Relaxed crystal structures

Ti2Ni3Zn (P-3m1), relaxed in r2SCAN:
{"group": "P-3m1", "cell": {"a": 4.149, "c": 10.213}, "sites": [["Ti", "1a", 0, 0, 0], ["Ti", "1b", 0, 0, 0.5], ["Ti", "2d", "1/3", "2/3", 0.1803], ["Ni", "2c", 0, 0, 0.2471], ["Ni", "2d", "1/3", "2/3", 0.4224], ["Ni", "2d", "1/3", "2/3", 0.928], ["Zn", "2d", "1/3", "2/3", 0.6669]]}

TiNiAu (I4mm), relaxed in r2SCAN:
{"group": "I4mm", "cell": {"a": 3.214, "c": 8.396}, "sites": [["Ti", "2a", 0, 0, 0], ["Ni", "2a", 0, 0, 0.3594], ["Au", "2a", 0, 0, 0.6807]]}

Ni2As (Cmc21), relaxed in r2SCAN:
{"group": "Cmc2_1", "cell": {"a": 3.237, "b": 15.127, "c": 5.981}, "sites": [["Ni", "4a", 0, 0.0398, 0], ["Ni", "4a", 0, 0.1697, 0.3877], ["Ni", "4a", 0, 0.3269, 0.5401], ["Ni", "4a", 0, 0.414, 0.1722], ["As", "4a", 0, 0.2018, 0.774], ["As", "4a", 0, 0.4425, 0.7986]]}

HgNi2S3 (P-3m1), relaxed in r2SCAN:
{"group": "P-3m1", "cell": {"a": 6.679, "c": 5.266}, "sites": [["Hg", "2d", "1/3", "2/3", 0.3677], ["Ni", "1a", 0, 0, 0], ["Ni", "3e", 0.5, 0, 0], ["S", "6i", 0.1724, 0.8276, 0.7873]]}
